Relaxed structures from a DFT study of Fe on Ir's site at the 1/2⟨110⟩ 60° dislocation in Ir (Fm-3m)

They can include metastable forms and reference structures, such as a clean host or a free molecule. Learned potentials proposed many of the starting structures, and made any amorphous part.

The defect in the dipole's cell (FeIr629, net moment 2.3 μB), relaxed in PBEsol with the first 423 atoms held:
630
Lattice="41.2196 0 -0.6772 1.2199 26.5685 0.7014 0 0 8.1259" pbc="T T T"
Ir 29.19 1.041 -0.292
Ir 24.336 1.26 -0.314
Ir 35.643 3.057 -0.193
Ir 30.854 3.17 -0.224
Ir 26.027 3.374 -0.24
Ir 32.51 5.323 -0.163
Ir 27.737 5.492 -0.171
Ir 22.82 5.698 -0.175
Ir 40.429 3.069 -0.131
Ir 37.247 5.254 -0.142
Ir 34.148 7.5 -0.118
Ir 38.822 7.468 -0.115
Ir 29.502 7.641 -0.119
Ir 24.94 7.872 -0.109
Ir 20.484 8.04 -0.073
Ir 26.536 10.019 -0.053
Ir 16.011 7.983 0.024
Ir 21.998 10.23 -0.01
Ir 28.119 12.183 -0.007
Ir 23.564 12.403 0.025
Ir 17.475 10.246 0.074
Ir 19.005 12.484 0.07
Ir 25.146 14.57 0.064
Ir 15.953 14.682 0.139
Ir 20.551 14.695 0.09
Ir 22.118 16.889 0.12
Ir 12.946 10.178 0.213
Ir 14.444 12.432 0.158
Ir 11.351 14.57 0.23
Ir 23.715 19.074 0.159
Ir 25.382 21.24 0.206
Ir 11.497 7.925 0.259
Ir 9.859 12.287 0.304
Ir 27.056 23.379 0.269
Ir 28.732 25.497 0.338
Ir 23.893 25.694 0.313
Ir 8.376 9.992 0.387
Ir 5.27 12.09 0.448
Ir 6.76 14.384 0.36
Ir 2.274 7.549 0.544
Ir 6.922 7.704 0.468
Ir 3.773 9.811 0.503
Ir 2.463 0.949 0.604
Ir 3.997 3.19 0.607
Ir 0.762 5.301 0.563
Ir 5.506 5.436 0.586
Ir 7.292 1.122 0.678
Ir 8.803 3.365 0.669
Ir 10.305 5.602 0.677
Ir 12.145 1.304 0.775
Ir 17.028 1.386 0.948
Ir 13.699 3.519 0.879
Ir 21.9 1.357 1.022
Ir 18.641 3.585 1.041
Ir 26.766 1.15 1.052
Ir 33.252 3.097 1.143
Ir 28.447 3.265 1.122
Ir 23.597 3.489 1.104
Ir 15.245 5.711 1.092
Ir 38.034 3.048 1.187
Ir 34.88 5.274 1.2
Ir 39.614 5.263 1.228
Ir 30.131 5.398 1.186
Ir 25.317 5.599 1.183
Ir 20.22 5.746 1.175
Ir 36.484 7.469 1.239
Ir 41.159 7.496 1.235
Ir 31.819 7.558 1.235
Ir 27.206 7.746 1.238
Ir 18.258 8.008 1.315
Ir 22.705 7.995 1.259
Ir 28.818 9.905 1.289
Ir 24.265 10.141 1.319
Ir 19.733 10.259 1.379
Ir 25.842 12.299 1.363
Ir 21.284 12.469 1.398
Ir 22.851 14.649 1.43
Ir 6.988 25.452 1.382
Ir 13.752 7.978 1.495
Ir 15.216 10.219 1.49
Ir 16.726 12.467 1.462
Ir 13.652 14.636 1.533
Ir 18.251 14.704 1.465
Ir 24.428 16.827 1.468
Ir 15.171 16.891 1.512
Ir 19.802 16.921 1.481
Ir 12.038 19.034 1.535
Ir 26.037 19 1.513
Ir 16.707 19.131 1.51
Ir 21.382 19.122 1.511
Ir 8.789 21.141 1.481
Ir 13.537 21.285 1.504
Ir 18.272 21.353 1.531
Ir 10.291 23.387 1.456
Ir 15.081 23.522 1.514
Ir 11.82 25.629 1.454
Ir 12.154 12.372 1.579
Ir 9.054 14.484 1.645
Ir 10.546 16.768 1.584
Ir 7.398 18.868 1.626
Ir 23.007 21.306 1.554
Ir 24.653 23.467 1.613
Ir 19.867 23.557 1.579
Ir 16.652 25.742 1.564
Ir 21.483 25.749 1.647
Ir 9.222 7.81 1.74
Ir 10.664 10.097 1.656
Ir 7.565 12.187 1.735
Ir 26.309 25.604 1.682
Ir 6.079 9.893 1.807
Ir 1.602 3.119 1.934
Ir 3.131 5.362 1.928
Ir 4.603 7.618 1.871
Ir 4.875 1.031 1.997
Ir 6.399 3.274 1.99
Ir 7.892 5.521 1.958
Ir 9.719 1.218 2.072
Ir 11.224 3.461 2.081
Ir 14.583 1.353 2.225
Ir 19.468 1.397 2.347
Ir 16.165 3.555 2.34
Ir 12.782 5.647 2.277
Ir 29.19 1.041 2.416
Ir 24.336 1.26 2.395
Ir 21.138 3.581 2.435
Ir 35.643 3.057 2.515
Ir 30.854 3.17 2.485
Ir 26.027 3.374 2.469
Ir 32.51 5.323 2.546
Ir 27.737 5.492 2.538
Ir 17.706 5.741 2.507
Ir 22.82 5.698 2.534
Ir 40.429 3.069 2.577
Ir 37.247 5.254 2.567
Ir 34.148 7.5 2.59
Ir 38.822 7.468 2.594
Ir 29.502 7.641 2.589
Ir 24.94 7.872 2.6
Ir 20.484 8.04 2.636
Ir 16.011 7.983 2.732
Ir 26.536 10.019 2.656
Ir 21.998 10.23 2.698
Ir 28.119 12.183 2.702
Ir 23.564 12.403 2.733
Ir 4.559 25.355 2.693
Ir 17.475 10.246 2.783
Ir 19.005 12.484 2.778
Ir 25.146 14.57 2.772
Ir 15.953 14.682 2.848
Ir 20.551 14.695 2.799
Ir 17.486 16.921 2.847
Ir 22.118 16.889 2.828
Ir 11.166 21.22 2.848
Ir 7.888 23.301 2.78
Ir 12.688 23.464 2.837
Ir 9.407 25.544 2.772
Ir 12.946 10.178 2.922
Ir 14.444 12.432 2.867
Ir 11.351 14.57 2.938
Ir 12.857 16.839 2.896
Ir 9.711 18.96 2.923
Ir 14.371 19.093 2.871
Ir 19.045 19.142 2.863
Ir 23.715 19.074 2.867
Ir 25.382 21.24 2.915
Ir 15.905 21.333 2.87
Ir 20.639 21.343 2.898
Ir 17.475 23.554 2.904
Ir 14.233 25.7 2.857
Ir 11.497 7.925 2.968
Ir 9.859 12.287 3.013
Ir 8.244 16.68 2.993
Ir 27.056 23.379 2.977
Ir 22.258 23.529 2.953
Ir 28.732 25.497 3.046
Ir 23.893 25.694 3.022
Ir 19.07 25.762 2.969
Ir 8.376 9.992 3.096
Ir 6.76 14.384 3.069
Ir 6.922 7.704 3.177
Ir 3.773 9.811 3.212
Ir 5.27 12.09 3.156
Ir 2.463 0.949 3.312
Ir 3.997 3.19 3.316
Ir 0.762 5.301 3.272
Ir 5.506 5.436 3.295
Ir 2.274 7.549 3.253
Ir 7.292 1.122 3.386
Ir 8.803 3.365 3.377
Ir 10.305 5.602 3.386
Ir 12.145 1.304 3.484
Ir 13.699 3.519 3.587
Ir 17.028 1.386 3.657
Ir 21.9 1.357 3.731
Ir 18.641 3.585 3.749
Ir 26.766 1.15 3.761
Ir 28.447 3.265 3.831
Ir 23.597 3.489 3.813
Ir 15.245 5.711 3.801
Ir 38.034 3.048 3.895
Ir 33.252 3.097 3.852
Ir 34.88 5.274 3.908
Ir 39.614 5.263 3.937
Ir 30.131 5.398 3.894
Ir 25.317 5.599 3.892
Ir 20.22 5.746 3.883
Ir 36.484 7.469 3.947
Ir 41.159 7.496 3.944
Ir 31.819 7.558 3.943
Ir 27.206 7.746 3.947
Ir 18.258 8.008 4.023
Ir 22.705 7.995 3.968
Ir 28.818 9.905 3.998
Ir 24.265 10.141 4.028
Ir 19.733 10.259 4.088
Ir 25.842 12.299 4.071
Ir 21.284 12.469 4.106
Ir 22.851 14.649 4.139
Ir 6.988 25.452 4.091
Ir 13.752 7.978 4.203
Ir 15.216 10.219 4.199
Ir 16.726 12.467 4.17
Ir 13.652 14.636 4.241
Ir 18.251 14.704 4.174
Ir 24.428 16.827 4.177
Ir 15.171 16.891 4.221
Ir 19.802 16.921 4.19
Ir 12.038 19.034 4.244
Ir 26.037 19 4.222
Ir 16.707 19.132 4.218
Ir 21.382 19.122 4.219
Ir 8.789 21.141 4.19
Ir 13.537 21.285 4.213
Ir 18.272 21.353 4.239
Ir 10.291 23.387 4.164
Ir 15.081 23.522 4.222
Ir 11.82 25.629 4.163
Ir 12.154 12.372 4.288
Ir 10.546 16.768 4.292
Ir 7.398 18.868 4.335
Ir 23.007 21.306 4.263
Ir 24.653 23.467 4.322
Ir 19.867 23.557 4.287
Ir 16.652 25.742 4.273
Ir 9.222 7.81 4.449
Ir 10.664 10.097 4.365
Ir 7.565 12.187 4.444
Ir 9.054 14.484 4.353
Ir 26.309 25.604 4.39
Ir 21.483 25.749 4.355
Ir 6.079 9.893 4.516
Ir 1.602 3.119 4.642
Ir 3.131 5.362 4.637
Ir 4.603 7.618 4.579
Ir 4.875 1.031 4.705
Ir 6.399 3.274 4.699
Ir 7.892 5.521 4.667
Ir 9.719 1.218 4.78
Ir 11.224 3.461 4.79
Ir 14.583 1.353 4.933
Ir 16.165 3.555 5.048
Ir 12.782 5.647 4.985
Ir 29.19 1.041 5.125
Ir 24.336 1.26 5.103
Ir 19.468 1.397 5.056
Ir 21.138 3.581 5.144
Ir 35.643 3.057 5.224
Ir 30.854 3.17 5.194
Ir 26.027 3.374 5.178
Ir 27.737 5.492 5.246
Ir 17.706 5.741 5.216
Ir 22.82 5.698 5.243
Ir 40.429 3.069 5.286
Ir 32.51 5.323 5.254
Ir 37.247 5.254 5.275
Ir 34.148 7.5 5.299
Ir 38.822 7.468 5.302
Ir 29.502 7.641 5.298
Ir 24.94 7.872 5.308
Ir 20.484 8.04 5.344
Ir 16.011 7.983 5.441
Ir 26.536 10.019 5.365
Ir 21.998 10.23 5.407
Ir 28.119 12.183 5.411
Ir 23.564 12.403 5.442
Ir 4.559 25.355 5.402
Ir 17.475 10.246 5.492
Ir 19.005 12.484 5.487
Ir 25.146 14.57 5.481
Ir 20.551 14.695 5.508
Ir 22.118 16.889 5.537
Ir 7.888 23.301 5.489
Ir 12.688 23.464 5.546
Ir 9.407 25.544 5.481
Ir 12.946 10.178 5.63
Ir 14.444 12.432 5.576
Ir 11.351 14.57 5.647
Ir 15.953 14.682 5.556
Ir 12.857 16.839 5.605
Ir 17.486 16.921 5.556
Ir 9.711 18.96 5.631
Ir 14.371 19.093 5.58
Ir 19.045 19.142 5.572
Ir 23.715 19.074 5.576
Ir 11.166 21.22 5.557
Ir 25.382 21.24 5.623
Ir 15.905 21.333 5.579
Ir 20.639 21.343 5.607
Ir 17.475 23.554 5.613
Ir 14.233 25.7 5.565
Ir 11.497 7.925 5.676
Ir 9.859 12.287 5.722
Ir 8.244 16.68 5.702
Ir 27.056 23.379 5.686
Ir 22.258 23.529 5.662
Ir 23.893 25.694 5.73
Ir 19.07 25.762 5.678
Ir 8.376 9.992 5.804
Ir 6.76 14.384 5.778
Ir 28.732 25.497 5.755
Ir 6.922 7.704 5.885
Ir 3.773 9.811 5.921
Ir 5.27 12.09 5.865
Ir 2.463 0.949 6.021
Ir 3.997 3.19 6.024
Ir 0.762 5.301 5.981
Ir 5.506 5.436 6.003
Ir 2.274 7.549 5.961
Ir 7.292 1.122 6.095
Ir 8.803 3.365 6.086
Ir 10.305 5.602 6.094
Ir 12.145 1.304 6.192
Ir 13.699 3.519 6.296
Ir 17.028 1.386 6.366
Ir 21.9 1.357 6.439
Ir 26.766 1.15 6.47
Ir 28.447 3.265 6.539
Ir 23.597 3.489 6.521
Ir 18.641 3.585 6.458
Ir 15.245 5.711 6.509
Ir 38.034 3.048 6.604
Ir 33.252 3.097 6.561
Ir 34.88 5.274 6.617
Ir 39.614 5.263 6.645
Ir 30.131 5.398 6.603
Ir 25.317 5.599 6.6
Ir 20.22 5.746 6.592
Ir 36.484 7.469 6.656
Ir 41.159 7.496 6.652
Ir 31.819 7.558 6.652
Ir 27.206 7.746 6.655
Ir 18.258 8.008 6.732
Ir 22.705 7.995 6.677
Ir 28.818 9.905 6.707
Ir 24.265 10.141 6.737
Ir 19.733 10.259 6.796
Ir 25.842 12.299 6.78
Ir 21.284 12.469 6.815
Ir 22.851 14.649 6.848
Ir 6.988 25.452 6.799
Ir 13.752 7.978 6.912
Ir 15.216 10.219 6.908
Ir 16.726 12.467 6.879
Ir 18.251 14.704 6.882
Ir 24.428 16.827 6.886
Ir 15.171 16.891 6.929
Ir 19.802 16.921 6.899
Ir 26.037 19 6.931
Ir 16.707 19.132 6.927
Ir 21.382 19.122 6.928
Ir 8.789 21.141 6.899
Ir 13.537 21.285 6.922
Ir 18.272 21.353 6.948
Ir 10.291 23.387 6.873
Ir 15.081 23.522 6.931
Ir 11.82 25.629 6.871
Ir 12.154 12.372 6.997
Ir 13.652 14.636 6.95
Ir 10.546 16.768 7.001
Ir 7.398 18.868 7.043
Ir 12.038 19.034 6.952
Ir 23.007 21.306 6.971
Ir 24.653 23.467 7.03
Ir 19.867 23.557 6.996
Ir 16.652 25.742 6.982
Ir 10.664 10.097 7.074
Ir 9.054 14.484 7.062
Ir 26.309 25.604 7.099
Ir 21.483 25.749 7.064
Ir 9.222 7.81 7.158
Ir 6.079 9.893 7.224
Ir 7.565 12.187 7.153
Ir 3.131 5.362 7.346
Ir 4.603 7.618 7.288
Ir 4.875 1.031 7.414
Ir 1.602 3.119 7.351
Ir 6.399 3.274 7.407
Ir 7.892 5.521 7.376
Ir 9.719 1.218 7.489
Ir 11.224 3.461 7.498
Ir 14.583 1.353 7.642
Ir 12.782 5.647 7.694
Ir 19.468 1.397 7.765
Ir 16.165 3.555 7.757
Ir 21.138 3.581 7.852
Ir 17.706 5.741 7.925
Ir 4.559 25.355 8.11
Ir 7.888 23.301 8.198
Ir 9.407 25.544 8.19
Ir 12.857 16.839 8.313
Ir 17.486 16.921 8.265
Ir 9.711 18.96 8.34
Ir 14.371 19.093 8.289
Ir 19.045 19.142 8.28
Ir 11.166 21.22 8.266
Ir 15.905 21.333 8.287
Ir 20.639 21.343 8.316
Ir 12.688 23.464 8.254
Ir 17.475 23.554 8.321
Ir 14.233 25.7 8.274
Ir 8.244 16.68 8.411
Ir 22.258 23.529 8.371
Ir 19.07 25.762 8.387
Ir 34.021 0.872 -0.261
Ir 38.847 0.853 -0.192
Ir 35.734 9.693 -0.085
Ir 40.366 9.701 -0.111
Ir 31.114 9.812 -0.073
Ir 37.292 11.904 -0.064
Ir 38.823 14.136 -0.054
Ir 40.329 16.385 -0.076
Ir 41.793 18.629 -0.057
Ir 32.695 11.989 -0.032
Ir 34.266 14.153 0.003
Ir 29.712 14.354 0.037
Ir 35.833 16.346 0.029
Ir 31.296 16.515 0.082
Ir 26.73 16.741 0.108
Fe 37.306 18.585 0.097
Ir 32.883 18.657 0.14
Ir 28.346 18.904 0.157
Ir 35.238 20.861 0.217
Ir 30.177 21.049 0.211
Ir 40.232 20.878 0.269
Ir 36.837 23.003 0.34
Ir 31.9 23.16 0.285
Ir 3.661 16.478 0.444
Ir 38.459 25.211 0.427
Ir 33.596 25.279 0.365
Ir 2.17 14.213 0.515
Ir 41.776 23.07 0.462
Ir 0.67 11.954 0.553
Ir 36.431 0.845 1.12
Ir 31.61 0.942 1.075
Ir 33.42 9.738 1.276
Ir 38.051 9.682 1.259
Ir 34.992 11.922 1.309
Ir 39.59 11.913 1.263
Ir 30.401 12.075 1.334
Ir 36.548 14.124 1.333
Ir 41.101 14.164 1.254
Ir 38.07 16.375 1.326
Ir 2.131 25.276 1.274
Ir 31.988 14.243 1.376
Ir 27.432 14.468 1.406
Ir 33.564 16.407 1.413
Ir 39.504 18.621 1.373
Ir 3.977 20.983 1.356
Ir 5.482 23.21 1.392
Ir 29.019 16.634 1.452
Ir 35.129 18.562 1.454
Ir 30.629 18.787 1.505
Ir 37.773 20.835 1.58
Ir 32.632 20.94 1.566
Ir 27.769 21.152 1.564
Ir 29.471 23.274 1.631
Ir 5.948 16.579 1.71
Ir 34.344 23.046 1.656
Ir 39.312 23.038 1.736
Ir 36.027 25.214 1.746
Ir 31.16 25.386 1.703
Ir 4.465 14.288 1.793
Ir 2.832 18.654 1.848
Ir 40.905 25.238 1.842
Ir 0.047 0.884 1.905
Ir 1.461 9.748 1.895
Ir 2.971 12.012 1.86
Ir 1.378 16.413 1.885
Ir 34.021 0.87 2.449
Ir 1.475 20.936 2.419
Ir 38.847 0.853 2.517
Ir 35.734 9.693 2.623
Ir 40.366 9.704 2.599
Ir 31.114 9.811 2.636
Ir 37.291 11.898 2.644
Ir 40.33 16.387 2.633
Ir 41.79 18.629 2.643
Ir 32.692 11.984 2.677
Ir 38.824 14.133 2.653
Ir 34.267 14.157 2.711
Ir 29.712 14.353 2.746
Ir 35.827 16.352 2.736
Ir 3.046 23.112 2.672
Ir 31.294 16.514 2.79
Ir 26.73 16.742 2.817
Ir 37.307 18.573 2.803
Ir 32.881 18.653 2.84
Ir 6.395 21.055 2.811
Ir 28.349 18.904 2.867
Ir 35.21 20.864 2.925
Ir 30.175 21.049 2.92
Ir 40.23 20.88 2.977
Ir 36.828 23.005 3.049
Ir 31.898 23.159 2.994
Ir 5.1 18.756 3.077
Ir 38.46 25.211 3.135
Ir 33.595 25.279 3.073
Ir 2.17 14.214 3.223
Ir 3.66 16.479 3.152
Ir 41.775 23.071 3.17
Ir 0.67 11.954 3.261
Ir 36.431 0.845 3.829
Ir 31.609 0.941 3.783
Ir 33.42 9.737 3.985
Ir 38.051 9.681 3.968
Ir 34.992 11.924 4.017
Ir 39.588 11.922 3.972
Ir 30.401 12.074 4.043
Ir 36.547 14.121 4.043
Ir 41.103 14.165 3.962
Ir 38.084 16.351 4.048
Ir 2.131 25.275 3.983
Ir 31.988 14.242 4.084
Ir 27.433 14.468 4.114
Ir 33.561 16.406 4.124
Ir 39.544 18.62 4.105
Ir 3.973 20.982 4.064
Ir 5.481 23.209 4.101
Ir 29.02 16.636 4.161
Ir 35.093 18.568 4.185
Ir 30.641 18.789 4.215
Ir 37.769 20.85 4.3
Ir 32.636 20.94 4.274
Ir 27.771 21.152 4.273
Ir 29.471 23.275 4.339
Ir 5.948 16.579 4.418
Ir 34.34 23.048 4.366
Ir 39.314 23.038 4.447
Ir 31.159 25.387 4.412
Ir 4.465 14.288 4.502
Ir 36.027 25.211 4.455
Ir 0.048 0.885 4.614
Ir 1.461 9.749 4.604
Ir 2.971 12.012 4.568
Ir 1.379 16.413 4.592
Ir 2.822 18.655 4.56
Ir 40.906 25.239 4.552
Ir 1.472 20.937 5.127
Ir 34.021 0.871 5.157
Ir 38.847 0.853 5.226
Ir 35.734 9.693 5.332
Ir 40.366 9.704 5.306
Ir 31.114 9.811 5.345
Ir 40.335 16.384 5.343
Ir 37.292 11.898 5.353
Ir 32.692 11.984 5.385
Ir 38.825 14.128 5.361
Ir 34.267 14.157 5.422
Ir 41.796 18.63 5.366
Ir 3.046 23.112 5.381
Ir 29.712 14.354 5.454
Ir 35.827 16.354 5.45
Ir 31.295 16.515 5.501
Ir 26.73 16.741 5.525
Ir 37.309 18.568 5.505
Ir 6.396 21.055 5.52
Ir 32.884 18.657 5.568
Ir 28.348 18.903 5.574
Ir 35.205 20.865 5.633
Ir 30.177 21.049 5.628
Ir 40.222 20.874 5.685
Ir 31.898 23.16 5.702
Ir 5.099 18.757 5.784
Ir 36.831 23.004 5.759
Ir 38.459 25.209 5.844
Ir 33.595 25.279 5.782
Ir 2.17 14.213 5.933
Ir 3.66 16.479 5.86
Ir 41.769 23.069 5.878
Ir 0.67 11.954 5.97
Ir 36.431 0.845 6.537
Ir 31.609 0.942 6.492
Ir 33.42 9.738 6.694
Ir 38.05 9.682 6.677
Ir 34.993 11.923 6.725
Ir 39.59 11.913 6.683
Ir 41.101 14.163 6.672
Ir 2.129 25.274 6.692
Ir 30.402 12.076 6.752
Ir 36.548 14.124 6.751
Ir 31.988 14.244 6.792
Ir 27.432 14.468 6.823
Ir 33.565 16.409 6.835
Ir 38.077 16.369 6.765
Ir 39.507 18.631 6.849
Ir 3.977 20.983 6.773
Ir 5.482 23.21 6.809
Ir 29.019 16.635 6.869
Ir 35.137 18.566 6.918
Ir 30.628 18.787 6.925
Ir 37.746 20.813 7.023
Ir 32.633 20.941 6.985
Ir 27.77 21.152 6.981
Ir 29.471 23.274 7.048
Ir 5.947 16.579 7.127
Ir 34.345 23.047 7.076
Ir 31.159 25.386 7.12
Ir 4.465 14.288 7.21
Ir 39.302 23.031 7.155
Ir 36.028 25.213 7.164
Ir 0.046 0.883 7.322
Ir 1.46 9.748 7.312
Ir 2.971 12.012 7.277
Ir 1.379 16.413 7.303
Ir 2.833 18.654 7.269
Ir 40.901 25.235 7.261
Ir 1.471 20.935 7.833
Ir 3.046 23.111 8.089
Ir 6.396 21.055 8.228
Ir 5.102 18.756 8.494
